Relaxed point defects in BaSn3O4 (P-62c)

Each is one defect in a periodic cell, named by the atoms that it adds and removes. Nearby atoms may have rearranged, and its site needn't be the most stable one. Unless it was free, the lattice is the bulk crystal's, which may come from another functional.

One interstitial Zn atom (Ba12O48Sn36Zn, charge +2), relaxed in r2SCAN:
97
Lattice="-11.5596 -6.6739 0 0 -13.3479 0 -7.7064 0 12.138" pbc="T T T"
Sn -7.802 -15.647 1.51
Ba -11.555 -15.489 1.538
Sn -5.655 -12.285 1.51
Sn -9.638 -12.107 1.511
Sn -1.982 -11.996 1.486
O -11.554 -11.143 1.527
O -3.861 -11.114 1.529
Sn -11.732 -9.075 1.484
Ba -7.63 -8.932 1.539
Sn -3.923 -8.938 1.521
Sn -9.387 -5.624 1.483
Sn -1.85 -5.603 1.519
Sn -5.769 -5.479 1.521
O -7.682 -4.442 1.527
Ba -3.92 -2.265 1.539
O -13.019 -17.448 3.019
O -9.183 -15.907 3.023
O -4.742 -13.352 3.022
O -12.479 -13.344 3.033
O -9.181 -10.782 3.027
O -13.052 -9.231 3.018
O -5.311 -9.214 3.037
O -8.592 -6.694 3.015
O -5.317 -4.14 3.038
Sn -11.614 -17.705 4.541
O -11.553 -15.57 4.546
O -7.702 -8.9 4.546
Sn -13.529 -7.885 4.541
Sn -9.519 -7.777 4.539
O -3.853 -2.221 4.547
Sn -9.655 -14.57 4.551
Sn -13.378 -14.434 4.558
Sn -5.667 -14.425 4.551
Ba -11.561 -11.139 4.56
Ba -3.854 -11.108 4.561
Sn -7.784 -11.042 4.552
Sn -5.804 -7.888 4.561
Ba -7.682 -4.448 4.559
Sn -3.92 -4.369 4.562
O -13.014 -17.482 6.045
O -13.029 -9.213 6.047
O -8.624 -6.679 6.046
O -9.165 -15.899 6.068
O -12.461 -13.352 6.072
O -4.766 -13.336 6.069
O -9.178 -10.81 6.069
O -5.328 -9.226 6.074
O -5.318 -4.116 6.073
O -15.396 -17.794 7.576
Sn -15.489 -15.65 7.582
Ba -11.569 -15.58 7.563
Sn -13.37 -12.264 7.582
Sn -5.66 -12.234 7.575
Sn -9.679 -12.135 7.579
O -11.558 -11.117 7.576
Sn -11.632 -8.97 7.562
Ba -15.394 -8.899 7.564
Ba -7.704 -8.878 7.565
Sn -9.528 -5.588 7.56
Sn -13.504 -5.462 7.562
Sn -5.8 -5.451 7.583
O -7.702 -4.457 7.576
Sn -7.765 -2.32 7.577
O -13.012 -17.487 9.089
O -16.88 -15.916 9.11
O -12.441 -13.339 9.107
O -16.9 -10.785 9.112
O -9.203 -10.791 9.104
O -13.025 -9.206 9.088
O -16.301 -6.654 9.099
O -8.631 -6.681 9.085
O -9.169 -2.575 9.101
Ba -15.331 -17.756 10.587
O -11.571 -15.584 10.595
Sn -9.694 -14.701 10.636
Sn -17.35 -14.585 10.617
Sn -13.363 -14.405 10.615
Ba -11.622 -11.076 10.587
Sn -15.513 -11.044 10.619
Sn -7.879 -10.948 10.636
O -15.394 -8.904 10.594
O -7.707 -8.881 10.594
Sn -13.479 -7.868 10.605
Sn -17.095 -7.716 10.635
Sn -9.56 -7.741 10.604
Ba -7.703 -4.533 10.586
Sn -11.625 -4.41 10.604
O -16.908 -15.943 12.134
O -12.407 -13.351 12.136
O -16.908 -10.747 12.133
O -9.273 -10.629 12.129
O -13.016 -9.2 12.132
O -16.117 -6.672 12.129
O -8.64 -6.675 12.131
O -13.01 -4.152 12.13
O -9.273 -2.723 12.129
Zn -7.703 -0.007 12.126

One interstitial Zn atom (Ba12O48Sn36Zn), relaxed in r2SCAN:
97
Lattice="-11.5596 -6.6739 0 0 -13.3479 0 -7.7064 0 12.138" pbc="T T T"
Zn -11.556 -20.012 0.008
O -9.166 -15.871 0
O -9.158 -10.815 0
Ba -11.55 -15.552 1.517
Sn -7.772 -15.616 1.517
Sn -5.696 -12.262 1.515
Sn -9.638 -12.146 1.52
Sn -2.021 -12.081 1.522
O -11.555 -11.178 1.516
O -3.901 -11.086 1.518
Sn -11.638 -9.053 1.516
Ba -7.699 -8.903 1.515
Sn -3.935 -8.947 1.521
Sn -1.832 -5.604 1.521
Sn -9.446 -5.543 1.513
Sn -5.776 -5.452 1.522
O -7.646 -4.411 1.517
Ba -3.862 -2.217 1.515
O -13.034 -17.458 3.03
O -9.155 -15.879 3.039
O -12.477 -13.368 3.036
O -4.778 -13.333 3.036
O -9.17 -10.818 3.039
O -13.031 -9.225 3.026
O -5.339 -9.194 3.035
O -8.599 -6.666 3.022
O -5.295 -4.115 3.039
Sn -11.635 -17.724 4.544
Sn -13.503 -7.882 4.54
Sn -9.532 -7.738 4.538
O -11.55 -15.583 4.552
Sn -9.663 -14.563 4.557
Sn -13.375 -14.454 4.554
Sn -5.666 -14.424 4.558
Ba -11.55 -11.138 4.552
Ba -3.868 -11.106 4.551
Sn -7.776 -11.032 4.559
O -7.723 -8.888 4.553
Sn -5.832 -7.874 4.556
Ba -7.681 -4.428 4.553
Sn -3.901 -4.35 4.555
O -3.842 -2.205 4.551
O -13.034 -17.474 6.057
O -9.167 -15.889 6.075
O -12.464 -13.359 6.067
O -4.76 -13.335 6.074
O -9.172 -10.805 6.075
O -13.018 -9.219 6.055
O -5.341 -9.213 6.069
O -8.616 -6.656 6.057
O -5.306 -4.112 6.067
O -15.423 -17.788 7.578
Sn -15.492 -15.646 7.577
Ba -11.564 -15.582 7.58
Sn -13.374 -12.26 7.574
Sn -5.676 -12.257 7.592
Sn -9.655 -12.133 7.598
O -11.55 -11.132 7.577
Sn -11.615 -8.985 7.569
Ba -15.389 -8.891 7.58
Ba -7.714 -8.875 7.581
Sn -9.516 -5.557 7.57
Sn -13.533 -5.459 7.571
Sn -5.798 -5.449 7.578
O -7.687 -4.434 7.577
Sn -7.771 -2.293 7.594
O -13.039 -17.488 9.093
O -16.884 -15.873 9.098
O -12.485 -13.352 9.097
O -16.861 -10.805 9.099
O -9.185 -10.792 9.111
O -13.006 -9.216 9.091
O -16.309 -6.662 9.105
O -8.618 -6.648 9.088
O -9.17 -2.557 9.105
Ba -15.395 -17.774 10.615
O -11.598 -15.599 10.616
Sn -9.716 -14.607 10.612
Sn -17.353 -14.541 10.618
Sn -13.397 -14.427 10.616
Sn -15.471 -11.057 10.617
Ba -11.574 -11.116 10.616
Sn -7.789 -10.959 10.621
O -15.362 -8.914 10.613
O -7.71 -8.833 10.618
Sn -13.489 -7.875 10.607
Sn -17.161 -7.781 10.614
Sn -9.542 -7.728 10.605
Ba -7.69 -4.461 10.617
Sn -11.638 -4.391 10.609
O -12.488 -13.34 12.133
O -9.224 -10.723 12.136
O -13.02 -9.194 12.133
O -16.234 -6.664 12.132
O -8.631 -6.67 12.134
O -13.015 -4.133 12.134
O -9.213 -2.621 12.132

One interstitial Zn atom (Ba12O48Sn36Zn, charge +1, atomic moments summing to 0.7 μB), relaxed in r2SCAN:
97
Lattice="-11.5596 -6.6739 0 0 -13.3479 0 -7.7064 0 12.138" pbc="T T T"
O -9.183 -15.905 -0.001
O -9.177 -10.794 -0.001
Sn -7.782 -15.634 1.514
Ba -11.561 -15.531 1.523
Sn -5.688 -12.271 1.513
Sn -9.642 -12.142 1.515
Sn -2.007 -12.048 1.506
O -11.555 -11.165 1.521
O -3.885 -11.105 1.523
Sn -11.685 -9.068 1.503
Ba -7.667 -8.917 1.524
Sn -3.939 -8.95 1.523
Sn -9.423 -5.586 1.502
Sn -1.839 -5.61 1.522
Sn -5.775 -5.465 1.523
O -7.668 -4.431 1.521
Ba -3.887 -2.246 1.523
O -13.038 -17.453 3.024
O -9.172 -15.898 3.028
O -12.479 -13.363 3.036
O -4.764 -13.346 3.025
O -9.179 -10.805 3.028
O -13.045 -9.241 3.024
O -5.331 -9.21 3.04
O -8.592 -6.682 3.02
O -5.309 -4.129 3.039
Sn -11.635 -17.719 4.539
O -11.555 -15.581 4.55
Sn -13.517 -7.892 4.539
Sn -9.526 -7.758 4.538
O -3.851 -2.218 4.549
Sn -9.662 -14.57 4.552
Sn -13.379 -14.445 4.559
Sn -5.67 -14.429 4.551
Ba -11.557 -11.146 4.555
Ba -3.866 -11.111 4.556
Sn -7.784 -11.044 4.552
O -7.716 -8.9 4.55
Sn -5.821 -7.887 4.562
Ba -7.682 -4.441 4.555
Sn -3.918 -4.365 4.56
O -13.03 -17.48 6.052
O -9.173 -15.901 6.068
O -12.466 -13.359 6.075
O -4.763 -13.342 6.068
O -9.178 -10.808 6.068
O -13.027 -9.223 6.051
O -5.338 -9.224 6.076
O -8.62 -6.672 6.053
O -5.316 -4.119 6.075
O -15.412 -17.795 7.579
Sn -15.497 -15.651 7.587
Ba -11.571 -15.584 7.574
Sn -13.375 -12.269 7.586
Sn -5.668 -12.255 7.584
Sn -9.668 -12.134 7.586
O -11.558 -11.129 7.577
Sn -11.627 -8.981 7.567
Ba -15.395 -8.901 7.574
Ba -7.712 -8.881 7.575
Sn -9.525 -5.577 7.567
Sn -13.521 -5.465 7.567
Sn -5.8 -5.453 7.587
O -7.697 -4.45 7.578
Sn -7.778 -2.311 7.585
O -13.033 -17.49 9.091
O -16.888 -15.898 9.112
O -12.466 -13.353 9.109
O -16.881 -10.799 9.112
O -9.199 -10.789 9.104
O -13.017 -9.219 9.09
O -16.299 -6.665 9.1
O -8.625 -6.667 9.088
O -9.179 -2.576 9.102
Ba -15.369 -17.775 10.607
O -11.591 -15.596 10.607
Sn -9.71 -14.657 10.622
Sn -17.357 -14.558 10.621
Sn -13.392 -14.426 10.618
Sn -15.486 -11.061 10.62
Ba -11.595 -11.101 10.606
Sn -7.836 -10.96 10.624
O -15.379 -8.917 10.605
O -7.711 -8.862 10.608
Sn -13.487 -7.882 10.607
Sn -17.13 -7.756 10.621
Sn -9.549 -7.736 10.606
Ba -7.701 -4.496 10.607
Sn -11.641 -4.403 10.606
O -12.462 -13.35 12.136
O -9.247 -10.691 12.132
O -13.022 -9.205 12.133
O -16.189 -6.674 12.132
O -8.636 -6.676 12.134
O -13.017 -4.144 12.133
O -9.241 -2.669 12.131
Zn -7.704 -0.007 12.134

One interstitial Na atom (Ba6NaO24Sn18, charge -1), loosely relaxed in r2SCAN:
49
Lattice="7.7064 0 -6.069 -3.8532 6.6739 -6.069 3.8532 6.6739 6.069" pbc="T T T"
Sn 1.964 5.517 -7.588
Sn 5.912 5.691 -7.622
Sn 3.784 8.984 -7.641
O 6.884 6.749 -6.245
O 6.208 2.609 -6.093
O 2.361 4.106 -6.117
O -0.908 6.76 -6.093
O 2.405 9.261 -6.101
O 6.296 10.733 -6.033
Na 6.003 8.529 -5.277
Sn 5.771 1.298 -4.575
O 3.845 2.227 -4.552
Sn 3.722 4.314 -4.59
Ba 7.609 4.712 -4.615
Sn -1.831 7.85 -4.578
Sn 1.876 7.957 -4.602
O -0.003 9.004 -4.606
Ba -0.005 4.505 -4.521
O 7.937 9.081 -4.462
Sn 7.725 11.141 -4.545
Ba 3.868 11.195 -4.488
Sn 4.535 6.964 -3.437
O 2.33 4.113 -3.061
O -0.88 6.727 -3.137
O 6.265 10.903 -3.071
O 6.223 2.645 -3.049
O 2.363 9.312 -3.043
O 6.55 6.525 -2.867
Ba 7.652 8.826 -1.692
O -0.015 4.453 -1.581
Ba 0.112 8.866 -1.597
Sn 3.84 9.125 -1.556
O 3.875 11.245 -1.57
Ba 3.823 2.295 -1.514
Sn -0.027 2.352 -1.474
Sn 9.647 5.405 -1.476
Sn 1.866 5.543 -1.545
Sn 2.024 12.341 -1.501
O 7.794 4.416 -1.423
Sn 5.869 5.354 -1.273
O 2.365 4.21 -0.017
O 2.501 9.274 -0.03
O 6.796 6.646 0.069
Sn 3.742 4.46 1.508
Sn 5.857 7.79 1.503
Sn 1.939 7.95 1.477
O 2.375 4.115 3.039
O 6.753 6.742 3.04
O 2.52 9.183 3.031

One interstitial Na atom (Ba6NaO24Sn18, atomic moments summing to 0.5 μB), loosely relaxed in r2SCAN:
49
Lattice="7.7064 0 -6.069 -3.8532 6.6739 -6.069 3.8532 6.6739 6.069" pbc="T T T"
Sn 1.95 5.479 -7.601
Sn 5.79 5.597 -7.556
Sn 3.739 8.973 -7.602
O 6.177 2.589 -6.092
O 2.315 4.039 -6.132
O 2.324 9.249 -6.109
O 6.386 10.877 -6.1
O -0.909 6.73 -6.013
O 6.252 6.569 -5.791
Na 6.053 8.804 -5.476
Sn 5.759 1.261 -4.573
Sn 3.706 4.229 -4.636
Ba 7.711 4.544 -4.567
Sn 1.884 7.925 -4.591
O 3.821 2.169 -4.495
Ba -0.005 4.541 -4.52
Sn -1.824 7.828 -4.483
O -0.004 8.988 -4.512
O 7.939 9.118 -4.5
Ba 3.85 11.214 -4.484
Sn 7.746 11.201 -4.529
Sn 4.924 6.863 -4.054
O 6.24 2.622 -3.062
O 2.335 4.133 -3.068
O 2.432 9.269 -3.071
O 6.249 10.881 -3.109
O 6.652 6.507 -2.938
O -0.928 6.807 -2.897
Ba 7.651 8.804 -1.721
Ba 0.207 9.025 -1.664
Sn 1.915 5.52 -1.557
Sn 3.893 9.063 -1.566
O 3.881 11.214 -1.584
Ba 3.809 2.252 -1.512
Sn -0.041 2.394 -1.464
Sn 9.606 5.499 -1.507
Sn 2.044 12.31 -1.461
O 7.768 4.416 -1.397
O -0.016 4.555 -1.422
Sn 5.878 5.416 -1.344
O 2.519 9.3 -0.052
O 2.413 4.198 -0.035
O 6.778 6.642 0.058
Sn 3.777 4.459 1.491
Sn 5.828 7.749 1.521
Sn 1.959 8.001 1.475
O 2.403 4.197 3.033
O 2.546 9.271 3.011
O 6.738 6.716 3.069

One interstitial Na atom (Ba12NaO48Sn36, charge +1), relaxed in r2SCAN:
97
Lattice="-11.5596 -6.6739 0 0 -13.3479 0 -7.7064 0 12.138" pbc="T T T"
Ba -11.568 -15.565 1.505
Sn -7.776 -15.624 1.506
Sn -5.696 -12.277 1.508
Sn -9.627 -12.156 1.507
O -11.553 -11.185 1.5
O -3.896 -11.095 1.512
Ba -7.692 -8.884 1.505
Sn -3.946 -8.945 1.522
Sn -1.832 -5.621 1.518
Sn -5.763 -5.456 1.519
O -7.651 -4.427 1.504
Ba -3.822 -2.227 1.503
Sn -2.062 -12.079 1.588
Sn -11.582 -9.109 1.615
Sn -9.428 -5.512 1.586
O -9.172 -15.909 3.016
O -12.484 -13.377 3.028
O -4.749 -13.348 3.013
O -9.185 -10.803 3.017
O -5.338 -9.196 3.032
O -8.544 -6.647 3.048
O -5.287 -4.122 3.027
O -13.09 -17.421 3.052
O -13.027 -9.304 3.055
Sn -11.659 -17.725 4.538
O -11.565 -15.586 4.545
Sn -9.672 -14.58 4.535
Sn -13.392 -14.457 4.548
Sn -5.648 -14.444 4.533
Sn -7.78 -11.03 4.536
O -7.712 -8.888 4.545
Sn -13.486 -7.916 4.544
Sn -9.514 -7.732 4.541
Sn -3.898 -4.374 4.548
O -3.828 -2.228 4.544
Ba -11.551 -11.182 4.578
Ba -3.887 -11.099 4.571
Sn -5.82 -7.871 4.552
Ba -7.656 -4.429 4.568
O -9.18 -15.909 6.048
O -4.747 -13.352 6.049
O -13.043 -17.483 6.061
O -12.479 -13.371 6.07
O -9.174 -10.797 6.052
O -13.008 -9.243 6.063
O -5.335 -9.21 6.071
O -8.606 -6.654 6.062
O -5.296 -4.127 6.069
Ba -11.594 -15.602 7.545
Ba -15.357 -8.918 7.547
O -15.42 -17.797 7.574
Sn -15.5 -15.653 7.593
Sn -13.369 -12.277 7.594
Sn -5.659 -12.283 7.572
Sn -9.64 -12.123 7.577
O -11.545 -11.146 7.575
Sn -11.601 -8.998 7.572
Ba -7.707 -8.853 7.554
Sn -9.516 -5.557 7.571
Sn -13.533 -5.475 7.571
Sn -5.794 -5.447 7.593
O -7.686 -4.435 7.574
Sn -7.796 -2.299 7.57
O -13.044 -17.503 9.098
O -16.898 -15.899 9.11
O -12.458 -13.375 9.105
O -16.866 -10.787 9.109
O -9.195 -10.736 9.067
O -12.989 -9.229 9.097
O -16.239 -6.694 9.059
O -8.617 -6.641 9.096
O -9.222 -2.598 9.062
Sn -9.776 -14.598 10.504
Sn -7.779 -10.933 10.539
Sn -17.123 -7.831 10.517
Ba -15.403 -17.796 10.617
O -11.59 -15.611 10.622
Sn -17.352 -14.549 10.618
Sn -13.398 -14.436 10.619
Sn -15.471 -11.07 10.617
Ba -11.557 -11.128 10.617
O -15.352 -8.92 10.612
O -7.712 -8.851 10.612
Sn -13.465 -7.891 10.602
Sn -9.542 -7.722 10.599
Sn -11.649 -4.41 10.603
Ba -7.691 -4.437 10.62
O -16.886 -15.896 12.133
O -12.469 -13.355 12.133
O -9.145 -10.866 12.129
O -16.867 -10.805 12.135
O -13.02 -9.214 12.13
O -16.425 -6.674 12.125
O -8.624 -6.675 12.13
O -13.016 -4.137 12.13
O -9.068 -2.39 12.127
Na -7.712 -0.061 12.127

One interstitial F atom (Ba6FO24Sn18, charge -1), loosely relaxed in r2SCAN:
49
Lattice="7.7064 0 -6.069 -3.8532 6.6739 -6.069 3.8532 6.6739 6.069" pbc="T T T"
Sn 3.645 8.834 -7.699
Sn 1.833 5.493 -7.572
Sn 5.876 5.594 -7.538
O 6.18 2.562 -6.099
O 2.34 4.17 -6.063
F 5.241 9.026 -6.071
O 2.321 9.137 -6.116
O 6.521 11.232 -6.055
O -0.937 6.643 -6.044
O 6.782 6.614 -5.974
O 3.766 2.226 -4.651
Sn 3.76 4.373 -4.553
Ba 7.743 4.402 -4.563
Ba 3.988 11.015 -4.637
Sn 5.672 1.275 -4.536
Ba -0.019 4.455 -4.544
Sn -1.842 7.753 -4.53
Sn 1.844 7.877 -4.534
O -0.033 8.906 -4.545
O 7.641 8.903 -4.494
Sn 5.86 7.61 -4.381
Sn 7.743 11.087 -4.441
O 6.019 2.728 -3.092
O 2.371 9.236 -3.063
O 2.378 4.133 -3.019
O 7.04 6.529 -2.959
O -0.932 6.698 -2.992
O 6.255 10.866 -3.013
Sn 9.569 5.567 -1.574
Sn 2.041 12.249 -1.55
Ba 3.784 2.238 -1.496
Sn -0.123 2.297 -1.524
O 7.774 4.322 -1.452
O -0.009 4.447 -1.516
Sn 1.875 5.477 -1.518
Sn 5.984 5.483 -1.512
Ba 7.65 8.909 -1.497
Sn 3.708 8.96 -1.507
O 3.832 11.098 -1.508
Ba -0.136 8.99 -1.407
O 2.399 4.155 -0.005
O 6.851 6.582 0.033
O 2.287 9.25 -0.005
Sn 3.808 4.372 1.515
Sn 5.871 7.676 1.493
Sn 1.826 7.898 1.514
O 2.413 4.19 3.036
O 6.83 6.691 3.042
O 2.355 9.231 3.023

One interstitial F atom (Ba6FO24Sn18, charge +1), relaxed in r2SCAN:
49
Lattice="7.7064 0 -6.069 -3.8532 6.6739 -6.069 3.8532 6.6739 6.069" pbc="T T T"
Sn 5.843 5.528 -7.673
Sn 1.896 5.464 -7.611
Sn 3.699 8.958 -7.554
O 6.235 2.527 -6.069
O 2.406 4.162 -6.079
O -0.94 6.686 -6.073
O 6.768 6.666 -6.143
O 2.26 9.268 -6.096
O 6.212 10.779 -6.062
O 3.83 2.248 -4.572
Ba 0.035 4.505 -4.587
Sn 6.295 7.656 -4.556
Sn -1.862 7.757 -4.563
Sn 1.834 7.922 -4.565
F 4.499 8.406 -4.575
O 7.772 8.958 -4.562
Sn 7.583 11.147 -4.559
Sn 5.712 1.204 -4.548
Ba 7.72 4.316 -4.539
Sn 3.776 4.399 -4.539
O -0.067 8.92 -4.524
Ba 3.806 11.14 -4.532
O 6.203 2.535 -3.044
O 2.382 4.161 -3.033
O -0.958 6.664 -3.05
O 6.772 6.668 -2.967
O 2.309 9.252 -3.025
O 6.234 10.768 -3.042
Ba 0.002 8.956 -1.591
Sn 3.76 9.001 -1.56
Ba 3.796 2.227 -1.523
Sn -0.07 2.322 -1.525
O 7.65 4.441 -1.51
O -0.023 4.468 -1.507
Sn 1.871 5.481 -1.513
Sn 9.544 5.454 -1.497
O 3.849 11.146 -1.54
Sn 2.014 12.267 -1.52
Sn 5.825 5.538 -1.436
Ba 7.724 8.931 -1.444
O 2.345 4.141 -0.002
O 6.747 6.675 0.009
O 2.414 9.267 -0.002
Sn 3.742 4.384 1.51
Sn 5.858 7.781 1.52
Sn 2.048 7.934 1.507
O 2.35 4.154 3.042
O 6.754 6.693 3.027
O 2.397 9.273 3.029

One interstitial F atom (Ba6FO24Sn18, atomic moments summing to 0.8 μB), loosely relaxed in r2SCAN:
49
Lattice="7.7064 0 -6.069 -3.8532 6.6739 -6.069 3.8532 6.6739 6.069" pbc="T T T"
Sn 1.881 5.487 -7.588
Sn 5.876 5.531 -7.613
Sn 3.688 8.943 -7.533
O 2.169 9.266 -6.161
O 6.224 2.538 -6.086
O 2.395 4.18 -6.067
O 6.858 6.619 -6.116
O -0.937 6.679 -6.061
O 6.304 10.839 -6.082
F 4.457 8.755 -4.863
O 3.836 2.259 -4.56
Ba 7.777 4.317 -4.56
Sn 3.789 4.407 -4.553
Ba 0.001 4.466 -4.574
Sn 1.875 7.969 -4.568
Sn 5.719 1.235 -4.544
Sn 6.07 7.457 -4.453
Sn -1.848 7.747 -4.546
O 7.636 8.835 -4.527
O -0.065 8.917 -4.512
Sn 7.635 11.014 -4.535
Ba 3.864 11.233 -4.532
O 6.225 2.59 -3.065
O 2.397 4.178 -3.051
O -0.951 6.646 -3.042
O 2.274 9.311 -3.023
O 6.239 10.822 -3.018
O 7.073 6.543 -2.919
Sn -0.109 2.279 -1.552
O -0.007 4.42 -1.563
Sn 3.703 9.008 -1.564
Ba 3.783 2.248 -1.535
Sn 1.863 5.48 -1.527
Sn 5.931 5.53 -1.471
Sn 9.587 5.483 -1.5
Ba -0.058 8.932 -1.533
Ba 7.69 8.927 -1.481
O 3.835 11.148 -1.512
Sn 2 12.274 -1.515
O 7.727 4.399 -1.375
O 2.379 4.147 -0.02
O 6.762 6.706 0.015
O 2.335 9.243 -0.009
Sn 3.773 4.381 1.512
Sn 5.856 7.802 1.515
Sn 1.902 7.888 1.496
O 2.363 4.174 3.033
O 6.738 6.722 3.046
O 2.337 9.222 3.021

One interstitial Cl atom (Ba6ClO24Sn18, charge +1), loosely relaxed in r2SCAN:
49
Lattice="7.7064 0 -6.069 -3.8532 6.6739 -6.069 3.8532 6.6739 6.069" pbc="T T T"
Cl 4.352 7.724 -10.657
Sn 3.794 9.048 -7.661
Sn 1.935 5.556 -7.631
Sn 5.89 5.599 -7.576
O 6.055 2.619 -6.101
O 2.376 4.244 -6.092
O -0.632 6.646 -6.146
O 6.777 6.659 -6.058
O 2.525 9.346 -6.067
O 6.315 10.866 -6.079
Sn 5.484 1.306 -4.563
Sn 3.739 4.481 -4.562
Sn 5.881 7.777 -4.572
Sn 2.226 7.976 -4.585
O 7.713 8.87 -4.619
O 0.243 9.068 -4.608
Sn 7.744 11.013 -4.559
Ba 3.972 11.232 -4.576
O 3.678 2.35 -4.513
Ba 0.072 4.277 -4.542
Ba 7.65 4.47 -4.543
Sn -1.099 7.653 -4.549
O 6.325 10.87 -3.056
O 6.131 2.619 -3.032
O 2.368 4.254 -3.017
O 6.759 6.709 -3.047
O 2.496 9.283 -3.032
O -0.633 6.672 -2.937
Ba 3.876 2.376 -1.582
O 7.752 4.519 -1.585
Sn 9.66 5.478 -1.55
O 3.916 11.158 -1.572
Sn 2.111 12.264 -1.55
Sn -0.19 2.29 -1.488
O -0.041 4.437 -1.492
Sn 1.831 5.497 -1.458
Sn 5.909 5.612 -1.508
Ba 7.634 8.932 -1.542
Sn 3.873 9.017 -1.524
Ba 0.117 8.976 -1.441
O 2.357 4.117 0.04
O 6.782 6.729 0.012
O 2.459 9.179 -0.005
Sn 3.746 4.561 1.505
Sn 1.901 7.85 1.511
Sn 5.802 7.755 1.522
O 2.443 4.087 3.03
O 6.787 6.74 3.033
O 2.332 9.203 3.013

One interstitial Cl atom (Ba6ClO24Sn18, atomic moments summing to 0.8 μB), loosely relaxed in r2SCAN:
49
Lattice="7.7064 0 -6.069 -3.8532 6.6739 -6.069 3.8532 6.6739 6.069" pbc="T T T"
Cl 4.027 7.035 -10.744
Sn 1.966 5.569 -7.658
Sn 5.89 5.654 -7.65
Sn 3.819 9.007 -7.708
O 6.075 2.592 -6.083
O 2.373 4.284 -6.099
O 6.782 6.631 -6.078
O -0.736 6.815 -6.079
O 2.585 9.302 -6.095
O 6.365 10.807 -6.07
Sn 5.432 1.289 -4.557
Ba 0.02 4.45 -4.551
Sn 3.723 4.515 -4.559
Ba 7.685 4.45 -4.562
Sn 5.896 7.731 -4.573
Sn 2.153 7.976 -4.585
O 7.745 8.745 -4.583
O 0.32 9.101 -4.599
Ba 3.983 11.219 -4.567
O 3.634 2.405 -4.532
Sn -1.39 7.953 -4.525
Sn 7.816 10.879 -4.544
O 6.157 2.596 -3.061
O 6.338 10.847 -3.057
O 2.347 4.294 -3.022
O 6.766 6.643 -3.046
O -0.727 6.761 -3.019
O 2.554 9.29 -3.04
Ba 3.878 2.375 -1.556
O 7.788 4.484 -1.582
Sn -0.152 2.309 -1.456
O -0.038 4.464 -1.506
Sn 1.826 5.536 -1.469
Sn 9.701 5.462 -1.507
Sn 5.929 5.565 -1.503
Ba 7.654 8.915 -1.532
Ba 0.163 8.956 -1.475
Sn 3.905 9.077 -1.508
O 3.913 11.228 -1.53
Sn 2.107 12.372 -1.475
O 2.416 4.193 0.031
O 6.753 6.728 0.007
O 2.487 9.178 0.007
Sn 3.834 4.568 1.508
Sn 1.981 7.829 1.525
Sn 5.778 7.782 1.522
O 2.522 4.142 3.042
O 6.762 6.791 3.047
O 2.382 9.174 3.041

One interstitial Cl atom (Ba12ClO48Sn36, charge -1), loosely relaxed in r2SCAN:
97
Lattice="-11.5596 -6.6739 0 0 -13.3479 0 -7.7064 0 12.138" pbc="T T T"
Cl -11.55 -6.661 0.126
Ba -11.547 -15.587 1.498
Sn -7.742 -15.587 1.508
Sn -5.733 -12.252 1.506
Sn -9.618 -12.176 1.51
Sn -2.106 -12.086 1.535
O -11.555 -11.261 1.514
O -3.973 -11.031 1.511
Sn -11.573 -9.118 1.534
Ba -7.726 -8.877 1.499
Sn -3.953 -8.91 1.518
Sn -1.84 -5.631 1.518
Sn -9.41 -5.457 1.535
Sn -5.73 -5.449 1.519
O -7.559 -4.373 1.515
Ba -3.819 -2.193 1.497
O -13.06 -17.423 3.023
O -9.121 -15.855 3.038
O -12.481 -13.4 3.03
O -4.813 -13.312 3.035
O -9.164 -10.846 3.039
O -13.035 -9.258 3.023
O -5.36 -9.16 3.032
O -8.557 -6.656 3.022
O -5.249 -4.103 3.032
Sn -11.656 -17.723 4.521
Sn -13.378 -14.474 4.549
Ba -11.543 -11.162 4.541
Ba -3.89 -11.091 4.539
Sn -13.477 -7.895 4.523
Sn -9.52 -7.719 4.521
Ba -7.652 -4.412 4.541
O -3.829 -2.191 4.549
O -11.541 -15.584 4.55
Sn -9.658 -14.561 4.558
Sn -5.661 -14.427 4.555
Sn -7.774 -11.027 4.561
O -7.724 -8.886 4.553
Sn -5.845 -7.847 4.551
Sn -3.871 -4.337 4.55
O -13.047 -17.467 6.048
O -13.008 -9.23 6.049
O -8.604 -6.642 6.048
O -9.167 -15.898 6.065
O -12.467 -13.369 6.058
O -4.758 -13.332 6.065
O -9.178 -10.788 6.065
O -5.341 -9.192 6.057
O -5.283 -4.105 6.058
O -15.425 -17.77 7.56
Sn -15.496 -15.629 7.567
Ba -11.566 -15.583 7.573
Sn -13.374 -12.27 7.565
Sn -5.669 -12.253 7.59
Sn -9.648 -12.119 7.59
O -11.555 -11.143 7.561
Sn -11.598 -8.997 7.558
Ba -15.377 -8.885 7.574
Ba -7.708 -8.859 7.575
Sn -13.544 -5.456 7.558
Sn -9.507 -5.537 7.558
Sn -5.779 -5.442 7.566
O -7.667 -4.433 7.559
Sn -7.778 -2.294 7.59
O -13.046 -17.493 9.08
O -16.883 -15.849 9.087
O -12.491 -13.366 9.083
O -16.836 -10.805 9.084
O -9.219 -10.749 9.087
O -12.985 -9.215 9.079
O -16.265 -6.644 9.085
O -8.622 -6.63 9.078
O -9.18 -2.602 9.086
Ba -15.407 -17.773 10.618
O -11.617 -15.623 10.603
Sn -9.729 -14.611 10.592
Sn -17.355 -14.525 10.61
Sn -13.401 -14.435 10.608
Sn -15.453 -11.055 10.608
Ba -11.562 -11.126 10.618
Sn -7.786 -10.941 10.594
O -15.32 -8.917 10.601
O -7.716 -8.801 10.605
Sn -13.472 -7.862 10.587
Sn -17.142 -7.791 10.595
Sn -9.551 -7.726 10.587
Sn -11.629 -4.403 10.586
Ba -7.675 -4.443 10.619
O -16.849 -15.846 12.13
O -12.515 -13.337 12.13
O -16.848 -10.839 12.129
O -9.237 -10.741 12.127
O -13.021 -9.165 12.122
O -8.65 -6.683 12.122
O -16.243 -6.633 12.128
O -12.982 -4.145 12.121
O -9.176 -2.618 12.127
